Relaxed structures from a DFT study of the reaction Si-O + HF → Si-F + H-O of one molecule with one Si-O bond in amorphous Si4O5N2

They can include metastable forms, forms that only their symmetry keeps from distorting, and reference structures, such as a clean host or a free molecule. Many lattices were held, and may come from another functional. Learned potentials proposed many of the starting structures, and made any amorphous part.

A cell of the film with the gas or its products, at a minimum along the reaction's path (1 F, 1 H, 20 N, 50 O and 40 Si atoms), relaxed in r2SCAN+rVV10:
112
Lattice="11.5754 -0.0399 0.2041 -0.0436 11.2367 -0.0769 0.205 -0.0752 11.602" pbc="T T T"
N 1.141 5.147 0.32
Si 11.495 6.311 0.251
O 3.233 8.763 0.326
O 0.705 7.761 0.386
O 4.777 5.918 0.485
O 9.097 7.979 0.471
O 8.973 1.253 0.6
Si 10.434 0.552 0.725
O 6.299 1.081 0.89
O 6.087 8.496 1.227
Si 2.002 8.312 1.252
N 10.307 5.968 1.521
Si 2.466 0.109 1.712
Si 9.555 7.492 1.943
O 11.137 3.152 1.999
Si 1.808 5.425 1.953
Si 4.149 6.01 1.973
N 2.659 6.922 2.031
N 1.546 9.839 1.998
O 4.016 11.139 1.96
Si 5.333 0.915 2.196
N 11.012 0.38 2.331
N 3.223 4.499 2.297
N 1.935 1.654 2.414
O 10.642 8.646 2.478
Si 10.712 4.648 2.586
Si 0.208 1.902 2.653
O 4.657 2.306 2.687
Si 6.465 7.83 2.659
Si 11.52 10.016 2.767
O 5.379 6.608 2.872
Si 3.164 2.888 2.994
N 8.176 7.426 2.962
N 0.576 5.331 3.128
O 6.244 0.287 3.353
O 9.628 4.316 3.769
N 6.522 8.921 4.008
O 0.098 10.289 4.17
O 9.17 9.645 4.322
Si 8.127 8.414 4.39
N 11.407 2.37 4.476
Si 6.207 10.498 4.516
O 8.626 2.019 4.742
N 2.701 2.994 4.659
Si 0.498 5.872 4.747
Si 9.84 3.094 4.832
Si 1.06 3.021 5.278
O 10.582 6.533 5.328
Si 10.366 10.144 5.296
N 1.326 7.176 5.482
O 4.904 10.564 5.466
O 7.352 11.079 5.521
O 0.707 4.565 5.676
O 8.261 7.874 5.892
Si 8.498 0.938 5.969
O 9.974 0.261 6.09
F 8.139 5.41 6.228
O 4.526 1.759 6.287
Si 3.196 2.661 6.277
O 9.889 3.526 6.396
Si 11.321 7.602 6.354
O 10.662 9.051 6.422
Si 4.84 0.286 6.845
N 1.55 2.302 6.766
Si 8.184 6.754 7.039
Si 1.869 7.26 7.11
O 2.707 8.618 7.124
O 3.647 3.845 7.308
H 5.287 4.242 7.266
N 8.288 1.669 7.495
O 6.16 4.62 7.48
O 3.521 11.019 7.595
Si 9.404 2.946 7.84
O 2.746 6.125 7.788
N 0.278 7.405 7.776
O 6.076 0.262 7.89
O 6.853 7.068 7.854
O 9.41 6.702 8.09
O 5.121 8.981 8.135
Si 3.579 9.494 8.105
Si 0.862 2.493 8.34
Si 2.866 4.684 8.468
Si 7.053 1.305 8.624
O 10.794 2.478 8.556
O 8.474 3.97 8.727
Si 6.827 4.067 8.836
Si 5.91 7.801 8.897
O 6.176 2.596 9.033
N 1.44 3.943 9.094
Si 10.577 7.277 9.103
O 1.512 1.249 9.203
O 4.778 6.896 9.588
O 2.963 9.487 9.574
O 9.898 8.649 9.699
O 7.702 0.894 10.036
N 3.586 4.702 10.029
O 6.408 4.936 10.137
O 6.833 8.216 10.161
O 11.048 6.339 10.369
Si 4.95 5.57 10.507
Si 2.125 4.097 10.719
Si 1.717 1.244 10.812
Si 3.599 9.965 10.966
O 5.232 10.128 10.97
Si 9.405 9.219 11.147
O 2.393 2.631 11.324
Si 6.506 9.188 11.411
O 11.755 1.302 11.529
N 7.947 10.083 11.501
N 2.686 0.055 11.561
Si 7.804 0.541 11.606
O 10.579 10.223 11.623

A cell of the film after the reaction (1 F, 1 H, 20 N, 50 O and 40 Si atoms), relaxed in r2SCAN+rVV10:
112
Lattice="11.5754 -0.0399 0.2041 -0.0436 11.2367 -0.0769 0.205 -0.0752 11.602" pbc="T T T"
Si 11.491 6.309 0.249
N 1.139 5.146 0.317
O 3.233 8.766 0.324
O 0.703 7.76 0.382
O 4.785 5.905 0.489
O 9.104 7.973 0.47
O 8.978 1.252 0.601
Si 10.439 0.551 0.729
O 6.302 1.077 0.89
Si 2 8.312 1.248
O 6.09 8.476 1.206
N 10.307 5.963 1.523
Si 2.47 0.107 1.716
Si 1.807 5.425 1.949
Si 9.556 7.489 1.945
O 11.14 3.148 2.002
Si 4.149 6.009 1.973
N 2.659 6.921 2.024
N 1.547 9.838 1.997
O 4.02 11.137 1.969
Si 5.336 0.918 2.197
N 11.014 0.378 2.335
N 3.221 4.5 2.297
N 1.937 1.653 2.417
O 10.643 8.642 2.481
Si 10.712 4.644 2.587
Si 6.464 7.831 2.65
Si 0.21 1.899 2.657
O 4.658 2.31 2.677
Si 11.521 10.013 2.769
O 5.376 6.612 2.872
Si 3.165 2.889 2.992
N 8.174 7.428 2.959
N 0.577 5.328 3.127
O 6.247 0.304 3.361
O 9.63 4.31 3.772
N 6.518 8.929 3.995
O 0.098 10.284 4.173
O 9.169 9.646 4.318
Si 8.122 8.418 4.384
N 11.411 2.367 4.48
Si 6.206 10.504 4.515
O 8.627 2.016 4.748
N 2.707 2.993 4.658
Si 0.498 5.867 4.746
Si 9.842 3.089 4.837
Si 1.067 3.018 5.28
O 10.577 6.524 5.319
Si 10.364 10.14 5.296
N 1.321 7.172 5.483
O 4.903 10.574 5.466
O 7.352 11.074 5.527
O 0.71 4.562 5.676
O 8.253 7.877 5.885
Si 8.499 0.934 5.974
O 9.974 0.254 6.096
F 8.144 5.413 6.221
O 4.537 1.772 6.301
Si 3.206 2.671 6.277
Si 11.31 7.592 6.347
O 9.889 3.522 6.401
O 10.654 9.042 6.418
Si 4.841 0.291 6.849
N 1.563 2.304 6.768
Si 8.163 6.757 7.033
Si 1.852 7.264 7.115
O 2.654 8.644 7.133
O 3.649 3.872 7.296
H 5.304 4.239 7.266
N 8.289 1.665 7.501
O 6.196 4.578 7.465
O 3.515 11.032 7.591
Si 9.411 2.939 7.845
O 2.749 6.149 7.803
O 6.813 7.064 7.823
N 0.254 7.383 7.77
O 6.073 0.259 7.899
O 9.374 6.71 8.103
O 5.09 8.976 8.117
Si 3.554 9.506 8.101
Si 0.871 2.493 8.34
Si 2.868 4.697 8.466
Si 7.056 1.297 8.633
O 10.803 2.471 8.555
O 8.487 3.959 8.741
Si 6.839 4.055 8.842
Si 5.896 7.809 8.882
O 6.186 2.589 9.06
N 1.445 3.947 9.091
Si 10.559 7.272 9.103
O 1.519 1.252 9.208
O 4.781 6.911 9.608
O 2.958 9.502 9.578
O 9.902 8.654 9.702
O 7.71 0.876 10.038
N 3.591 4.707 10.027
O 6.411 4.944 10.126
O 6.842 8.245 10.124
O 11.036 6.335 10.369
Si 4.955 5.573 10.509
Si 2.13 4.1 10.716
Si 1.723 1.247 10.818
Si 3.602 9.969 10.968
O 5.236 10.128 10.966
Si 9.412 9.217 11.151
O 2.399 2.636 11.325
Si 6.512 9.186 11.399
O 11.76 1.302 11.534
N 7.953 10.078 11.512
N 2.694 0.06 11.567
Si 7.809 0.535 11.611
O 10.584 10.222 11.628

A cell of the film with the gas or its products, at a minimum along the reaction's path (1 F, 1 H, 20 N, 50 O and 40 Si atoms), relaxed in r2SCAN+rVV10:
112
Lattice="11.5754 -0.0399 0.2041 -0.0436 11.2367 -0.0769 0.205 -0.0752 11.602" pbc="T T T"
N 2.451 0.117 0.045
N 1.167 5.1 0.285
O 4.823 5.986 0.348
Si 11.501 6.247 0.268
O 3.202 8.726 0.293
O 0.681 7.712 0.402
O 8.958 1.21 0.545
O 8.977 7.964 0.457
Si 10.414 0.5 0.716
O 6.32 0.941 1.017
Si 1.991 8.258 1.245
O 6.09 8.727 1.39
N 10.311 5.921 1.541
Si 2.443 0.044 1.782
Si 4.177 5.97 1.843
Si 1.844 5.351 1.915
Si 9.485 7.436 1.903
O 11.137 3.092 2.025
N 2.679 6.856 1.975
N 1.512 9.765 2.024
O 3.98 11.039 2.044
N 3.285 4.431 2.185
N 11.003 0.324 2.333
Si 5.331 0.769 2.3
N 1.935 1.607 2.446
O 10.528 8.628 2.429
Si 10.724 4.596 2.611
Si 0.207 1.844 2.682
O 4.685 2.198 2.728
Si 6.443 7.809 2.681
O 5.377 6.564 2.764
Si 11.468 9.932 2.765
N 8.115 7.287 2.912
Si 3.207 2.845 2.963
N 0.631 5.245 3.115
O 6.202 0.081 3.455
O 9.661 4.237 3.811
N 6.509 8.699 4.17
O 11.57 10.034 4.383
N 11.447 2.297 4.523
Si 8.066 8.002 4.492
N 2.768 3.018 4.62
O 9.089 9.235 4.574
Si 6.246 10.308 4.635
Si 0.569 5.779 4.744
O 8.689 1.922 4.818
Si 9.881 3.026 4.891
Si 1.149 2.95 5.276
O 10.636 6.383 5.315
Si 10.323 9.89 5.379
N 1.353 7.091 5.51
O 4.963 10.384 5.614
O 7.387 10.976 5.59
O 0.75 4.476 5.687
O 8.141 6.988 5.742
Si 8.564 0.806 6.02
O 10.001 0.07 6.071
O 4.579 1.658 6.13
Si 3.34 2.672 6.216
O 9.859 3.52 6.447
Si 11.325 7.416 6.402
O 10.602 8.828 6.532
N 1.719 2.241 6.742
Si 4.838 0.25 6.86
Si 1.899 7.181 7.136
O 2.704 8.56 7.181
O 3.823 3.804 7.274
Si 8.029 6.641 7.312
N 8.442 1.516 7.571
O 7.22 5.257 7.555
O 3.473 11.043 7.583
O 2.815 6.054 7.767
N 0.304 7.221 7.812
Si 9.573 2.788 7.887
O 7.147 7.839 7.918
O 6.027 0.376 7.951
F 0.538 10.384 7.99
O 9.427 6.537 8.126
Si 3.463 9.538 8.153
Si 1.04 2.436 8.303
Si 3.021 4.614 8.425
O 5.001 9.075 8.357
O 10.994 2.298 8.47
O 6.348 2.92 8.463
H 0.975 11.086 8.464
Si 7.045 1.455 8.565
Si 7.24 4.224 8.808
Si 5.921 7.907 8.939
O 8.806 3.751 8.962
N 1.572 3.883 9.054
Si 10.586 7.171 9.12
O 1.621 1.189 9.243
O 5.033 6.592 9.187
O 2.819 9.586 9.613
O 9.88 8.545 9.684
N 3.698 4.634 10.014
O 7.396 1.22 10.13
O 6.591 4.827 10.167
Si 5.105 5.489 10.394
O 11.023 6.257 10.408
O 6.545 8.062 10.424
Si 2.207 4.075 10.69
Si 1.724 1.228 10.88
Si 3.543 9.976 10.992
O 5.164 10.194 11.019
Si 9.355 9.178 11.091
O 2.407 2.616 11.344
N 7.893 10.108 11.276
O 11.739 1.253 11.513
Si 6.427 9.253 11.488
Si 7.747 0.567 11.568
O 10.525 10.172 11.609

A cell of the film with the gas or its products, at a minimum along the reaction's path (1 F, 1 H, 20 N, 50 O and 40 Si atoms), relaxed in r2SCAN+rVV10:
112
Lattice="11.5754 -0.0399 0.2041 -0.0436 11.2367 -0.0769 0.205 -0.0752 11.602" pbc="T T T"
N 2.46 0.143 0.042
Si 11.497 6.264 0.233
O 3.214 8.742 0.244
N 1.161 5.121 0.268
O 4.774 6.011 0.314
O 0.691 7.74 0.343
O 9.001 8 0.431
O 8.964 1.243 0.54
Si 10.423 0.549 0.728
O 6.352 0.944 1.056
Si 1.995 8.278 1.21
O 6.131 8.725 1.34
N 10.312 5.942 1.509
Si 2.444 0.074 1.787
Si 4.171 5.994 1.823
Si 1.837 5.377 1.899
Si 9.5 7.457 1.88
O 11.127 3.109 2.019
N 2.673 6.885 1.95
N 1.516 9.785 1.992
O 3.981 11.06 2.035
N 3.275 4.462 2.196
N 11.002 0.348 2.341
Si 5.331 0.793 2.318
O 10.548 8.645 2.408
N 1.932 1.627 2.451
Si 10.715 4.616 2.591
Si 6.468 7.823 2.647
Si 0.204 1.869 2.688
O 4.677 2.225 2.717
O 5.388 6.589 2.724
Si 11.475 9.955 2.752
N 8.14 7.3 2.897
Si 3.203 2.873 2.977
N 0.616 5.275 3.087
O 6.149 0.112 3.511
O 9.66 4.268 3.804
N 6.539 8.728 4.118
O 11.592 10.064 4.369
N 11.442 2.324 4.519
Si 8.086 8.036 4.471
N 2.764 3.026 4.639
O 9.124 9.258 4.564
Si 0.537 5.811 4.71
Si 6.251 10.304 4.654
O 8.681 1.952 4.817
Si 9.879 3.053 4.887
Si 1.138 2.981 5.285
O 10.623 6.46 5.286
Si 10.345 9.933 5.37
N 1.356 7.117 5.456
O 7.402 10.988 5.589
O 0.708 4.506 5.652
O 5.024 10.263 5.7
O 8.123 7.082 5.764
Si 8.561 0.836 6.02
O 4.559 1.532 6.013
O 10.008 0.109 6.064
Si 3.33 2.552 6.214
O 9.86 3.536 6.447
Si 11.358 7.475 6.37
O 10.666 8.902 6.544
N 1.674 2.219 6.732
Si 4.842 0.19 6.876
Si 1.929 7.022 7.072
O 3.024 8.173 7.244
Si 7.895 6.78 7.331
O 3.876 3.53 7.39
O 7.183 5.34 7.546
O 2.712 5.719 7.503
O 3.42 11.077 7.519
N 8.424 1.541 7.571
N 0.306 7.169 7.771
O 6.854 7.929 7.805
F 1.403 9.851 7.753
Si 9.56 2.812 7.888
O 6.005 0.41 7.977
Si 3.046 9.582 8.011
O 9.292 6.726 8.172
Si 1.012 2.346 8.316
Si 3.006 4.447 8.404
O 10.958 2.264 8.479
O 6.361 2.968 8.464
Si 7.03 1.494 8.571
O 4.671 9.252 8.629
Si 7.228 4.294 8.784
O 8.798 3.816 8.933
Si 5.676 8.042 8.907
N 1.545 3.795 9.079
Si 10.579 7.203 9.088
O 4.868 6.672 9.181
O 1.618 1.144 9.273
O 10.008 8.631 9.689
O 2.609 9.634 9.681
H 1.675 9.917 9.752
N 3.669 4.629 9.985
O 7.379 1.261 10.143
O 6.548 4.925 10.115
Si 5.044 5.544 10.348
O 6.476 8.133 10.332
O 11.007 6.275 10.377
Si 2.192 4.073 10.686
Si 1.734 1.275 10.886
Si 3.601 10.032 11.023
Si 9.4 9.223 11.08
O 5.194 10.274 11.066
N 7.923 10.134 11.246
O 2.437 2.638 11.385
Si 6.458 9.273 11.447
O 11.756 1.307 11.547
Si 7.752 0.594 11.569
O 10.561 10.221 11.614

A cell of the film after the reaction (1 F, 1 H, 20 N, 50 O and 40 Si atoms), relaxed in r2SCAN+rVV10:
112
Lattice="11.5754 -0.0399 0.2041 -0.0436 11.2367 -0.0769 0.205 -0.0752 11.602" pbc="T T T"
N 2.407 0.175 0.1
Si 11.45 6.238 0.228
N 1.121 5.111 0.259
O 0.63 7.717 0.31
O 8.936 1.21 0.447
O 4.893 5.903 0.36
O 8.962 7.94 0.468
Si 10.393 0.512 0.68
O 6.332 1.066 1.022
Si 1.991 8.3 1.032
O 6.154 8.526 1.404
N 10.29 5.907 1.518
Si 2.396 0.073 1.814
Si 4.181 5.95 1.819
N 2.714 6.909 1.788
Si 1.83 5.411 1.858
Si 9.479 7.405 1.914
N 1.514 9.743 1.944
O 11.117 3.095 2.018
O 3.942 11.082 2.07
N 3.245 4.463 2.179
N 10.989 0.327 2.296
Si 5.319 0.806 2.283
O 10.513 8.614 2.413
N 1.902 1.624 2.483
Si 10.721 4.602 2.596
Si 0.172 1.845 2.678
Si 6.47 7.682 2.734
Si 11.469 9.916 2.697
O 4.652 2.217 2.759
O 5.359 6.479 2.814
Si 3.167 2.877 2.975
N 8.147 7.199 2.964
N 0.627 5.296 3.075
O 6.227 0.028 3.359
O 9.665 4.257 3.812
N 6.54 8.648 4.169
O 11.587 10.056 4.312
N 11.4 2.283 4.514
Si 8.092 7.95 4.529
N 2.711 3.087 4.62
O 9.13 9.166 4.626
Si 6.251 10.268 4.554
Si 0.521 5.803 4.709
O 8.635 1.924 4.77
Si 9.841 3.02 4.872
O 10.607 6.5 5.233
Si 1.087 2.974 5.266
Si 10.366 9.912 5.336
N 1.348 7.05 5.515
O 4.931 10.373 5.468
O 7.369 10.939 5.532
O 0.603 4.482 5.641
O 8.098 6.961 5.797
O 9.991 0.094 5.989
Si 8.529 0.786 5.952
O 4.507 1.662 6.076
Si 3.282 2.698 6.206
O 9.78 3.466 6.442
Si 11.33 7.458 6.366
O 10.769 8.947 6.541
Si 4.682 0.197 6.713
N 1.663 2.271 6.725
Si 1.846 7.157 7.159
O 2.523 8.589 7.174
O 3.778 3.814 7.276
O 3.25 10.957 7.257
Si 7.881 6.652 7.362
N 8.373 1.425 7.53
O 7.135 5.231 7.599
O 2.78 6.074 7.84
N 0.204 7.147 7.781
O 5.841 0.3 7.905
Si 9.516 2.705 7.87
O 6.908 7.846 7.859
O 9.257 6.588 8.208
Si 3.152 9.644 8.219
Si 0.997 2.403 8.302
O 10.944 2.233 8.446
O 6.289 2.836 8.391
Si 2.976 4.605 8.444
Si 6.951 1.358 8.491
O 4.601 8.884 8.489
Si 7.18 4.134 8.792
O 8.741 3.656 8.941
Si 5.724 7.863 8.948
N 1.511 3.879 9.046
Si 10.509 7.148 9.111
O 1.623 1.203 9.231
O 5.066 6.436 9.214
H 4.765 11.057 9.234
F 1.957 9.533 9.319
O 3.857 10.841 9.535
O 9.896 8.562 9.702
N 3.654 4.574 10.037
O 7.265 1.06 10.061
O 6.554 4.636 10.197
Si 5.099 5.356 10.421
O 10.94 6.216 10.386
O 6.423 8.131 10.381
Si 2.142 4.059 10.684
Si 1.69 1.241 10.851
Si 9.381 9.166 11.123
Si 3.717 10.243 11.07
O 2.339 2.626 11.377
N 7.919 10.075 11.354
O 5.296 10.251 11.423
Si 7.7 0.546 11.549
O 11.7 1.265 11.468
O 3.272 8.741 11.506
Si 6.494 9.177 11.579
O 10.551 10.159 11.627

A cell of the film with the gas or its products, at a minimum along the reaction's path (1 F, 1 H, 20 N, 50 O and 40 Si atoms), relaxed in r2SCAN+rVV10:
112
Lattice="11.6314 -0.2561 0.1706 -0.2457 10.8403 -0.216 0.1691 -0.2202 11.2723" pbc="T T T"
Si 8.316 3.274 0.092
O 3.589 6.283 0.078
O 6.855 9.835 0.155
N 11.281 9.035 0.417
N 8.395 8.028 0.606
O 5.316 0.981 0.826
O 7.963 4.701 0.814
O 2.088 8.165 0.806
O 10.864 0.72 0.922
O 5.449 4.888 0.978
N 2.689 1.875 1.215
O 8.998 2.376 1.264
Si 9.901 8.427 1.288
Si 3.069 7.036 1.426
Si 0.683 8.64 1.467
Si 7.653 9.393 1.536
O 0.148 3.048 1.787
Si 4.154 1.338 1.909
Si 10.416 1.872 1.93
Si 6.791 4.968 1.878
N 10.929 7.383 2.181
N 9.14 9.661 2.316
Si 1.604 2.574 2.392
O 4.335 7.51 2.356
O 2.12 6.26 2.465
O 6.74 6.419 2.588
O 6.504 9.622 2.637
O 4.608 2.584 2.825
N 1.129 9.517 2.831
O 3.819 0.089 2.932
O 6.878 3.844 3.028
O 2.102 3.861 3.248
Si 5.4 6.866 3.403
N 10.228 1.335 3.538
N 1.459 1.34 3.571
O 6.694 1.309 3.582
O 11.514 5.135 3.646
Si 1.512 5.301 3.61
Si 2.396 -0.108 3.7
Si 5.944 2.722 3.708
Si 10.742 6.571 3.665
Si 9.664 -0.271 3.952
Si 6.784 -0.203 4.108
O 9.196 6.324 4.133
O 4.745 5.56 4.162
Si 0.393 9.37 4.4
Si 11.605 1.081 4.584
O 5.952 7.834 4.565
N -0.055 7.771 4.697
N 10.798 10.29 4.735
N 8.019 10.52 4.743
O 5.299 10.284 4.85
O 1.786 5.839 5.145
N 1.861 10.074 5.125
N 5.582 3.159 5.319
Si 5.46 4.895 5.481
O 6.94 5.547 5.467
Si 8.516 5.776 5.511
Si 5.343 8.861 5.631
O 0.166 2.295 5.699
O 9.159 4.329 5.83
Si 0.834 6.932 5.902
O 3.856 8.42 5.948
F 3.016 3.159 6.075
O 9.154 1.833 6.365
Si 8.25 0.51 6.468
Si 2.565 9.245 6.466
O 6.789 1.146 6.688
Si 5.461 2.075 6.667
H 2.342 2.899 6.705
O 8.842 6.788 6.737
O 1.558 8.032 6.833
O 4.724 5.353 6.85
O 4.326 0.95 7.033
O 6.195 8.982 6.981
Si 9.096 3.297 7.054
O 11.366 6.049 7.073
Si 11.548 1.97 7.466
Si 10.111 6.863 7.744
N 8.379 10.425 7.661
O 11.203 0.405 7.813
O 2.983 9.912 7.915
O 1.357 2.684 7.963
N 5.372 3.032 8.049
N 10.517 3.247 7.957
O 10.379 8.466 7.95
O 7.911 3.703 8.107
Si 4.558 4.53 8.241
Si 9.989 10.057 8.204
Si 6.926 9.671 8.255
Si 4.322 0.222 8.518
O 3.004 4.603 8.667
O 9.873 5.847 9.028
Si 6.626 3.486 9.11
Si 1.703 3.79 9.148
N 5.959 -0.139 9.195
O 7.484 8.428 9.168
Si 10.531 4.349 9.277
O 0.47 4.777 9.482
N 5.646 4.899 9.54
O 10.213 10.231 9.793
N 4.029 1.166 9.942
N 7.033 2.402 10.437
O 9.675 3.543 10.389
O 1.448 0.313 10.459
Si 5.744 1.047 10.505
O 1.961 2.926 10.458
Si 7.328 8.119 10.739
Si 2.57 1.467 10.808
Si 11.386 10.322 10.915
Si 5.301 5.677 11.006
O 6.145 7.065 11.013

A cell of the film after the reaction (1 F, 1 H, 20 N, 50 O and 40 Si atoms), relaxed in r2SCAN+rVV10:
112
Lattice="11.6314 -0.2561 0.1706 -0.2457 10.8403 -0.216 0.1691 -0.2202 11.2723" pbc="T T T"
Si 8.235 3.276 0.09
O 3.573 6.34 0.088
O 6.874 9.866 0.135
N 11.284 9.081 0.438
N 8.394 8.055 0.622
O 7.893 4.693 0.832
O 2.076 8.213 0.822
O 10.801 0.744 0.925
O 5.304 0.969 0.856
O 5.392 4.912 1.015
N 2.677 1.864 1.236
O 8.949 2.394 1.27
Si 9.9 8.458 1.296
Si 3.059 7.088 1.438
Si 0.673 8.678 1.487
Si 7.657 9.443 1.53
O 0.134 3.049 1.786
Si 4.142 1.335 1.935
Si 10.38 1.898 1.939
Si 6.742 4.983 1.907
N 10.923 7.414 2.194
N 9.14 9.689 2.321
Si 1.589 2.579 2.4
O 4.329 7.585 2.351
O 2.13 6.296 2.481
O 6.723 6.453 2.576
O 6.496 9.731 2.61
O 4.594 2.576 2.859
N 1.115 9.54 2.859
O 3.811 0.098 2.976
O 6.822 3.901 3.096
O 2.095 3.879 3.236
Si 5.396 6.934 3.386
N 1.452 1.366 3.606
N 10.222 1.358 3.554
O 11.509 5.156 3.632
Si 1.506 5.319 3.602
Si 2.379 -0.09 3.729
O 6.695 1.386 3.698
Si 10.734 6.59 3.673
Si 5.895 2.775 3.783
Si 9.674 -0.255 3.959
Si 6.804 -0.152 4.121
O 9.189 6.33 4.141
O 4.713 5.675 4.186
Si 0.383 9.383 4.429
O 6.003 7.904 4.521
Si 11.595 1.116 4.622
N -0.059 7.777 4.716
N 8.033 10.5 4.745
N 10.797 10.312 4.755
O 5.327 10.314 4.888
O 1.776 5.825 5.147
N 1.856 10.081 5.154
N 5.469 3.269 5.357
Si 5.426 5.011 5.507
O 6.913 5.631 5.494
Si 8.501 5.801 5.524
Si 5.362 8.857 5.626
O 0.139 2.329 5.736
O 9.085 4.333 5.846
Si 0.832 6.919 5.913
O 3.867 8.414 5.894
F 3.12 2.978 6.306
O 9.09 1.832 6.373
H 6.042 0.507 6.465
Si 8.281 0.46 6.488
Si 2.579 9.221 6.461
Si 4.6 2.47 6.64
O 8.858 6.818 6.736
O 6.792 1.048 6.762
O 1.586 8.004 6.836
O 4.674 5.474 6.876
O 4.347 0.905 7.037
O 6.184 8.981 6.992
Si 9.008 3.29 7.066
O 11.37 6.039 7.091
Si 11.54 2.007 7.511
N 8.409 10.371 7.673
O 11.189 0.42 7.812
Si 10.118 6.865 7.756
O 3.033 9.861 7.912
N 10.438 3.26 7.966
O 10.425 8.46 7.967
O 1.258 2.686 8.135
N 5.101 3.139 8.092
O 7.757 3.655 8.062
Si 10.021 10.05 8.212
Si 4.444 4.712 8.306
Si 6.942 9.652 8.272
Si 4.341 0.184 8.547
O 2.875 4.803 8.672
O 9.834 5.856 9.031
Si 6.473 3.479 9.071
N 5.964 -0.172 9.222
Si 1.663 3.853 9.194
O 7.474 8.393 9.175
Si 10.469 4.348 9.293
O 0.383 4.766 9.583
N 5.609 4.968 9.56
O 10.217 10.231 9.801
N 4.023 1.123 9.959
N 6.932 2.413 10.423
O 9.568 3.551 10.374
O 1.408 0.418 10.464
Si 5.727 1.023 10.529
O 2.127 3.046 10.498
Si 2.578 1.523 10.815
Si 7.329 8.127 10.754
Si 11.374 10.367 10.929
Si 5.284 5.715 11.042
O 6.139 7.094 11.07
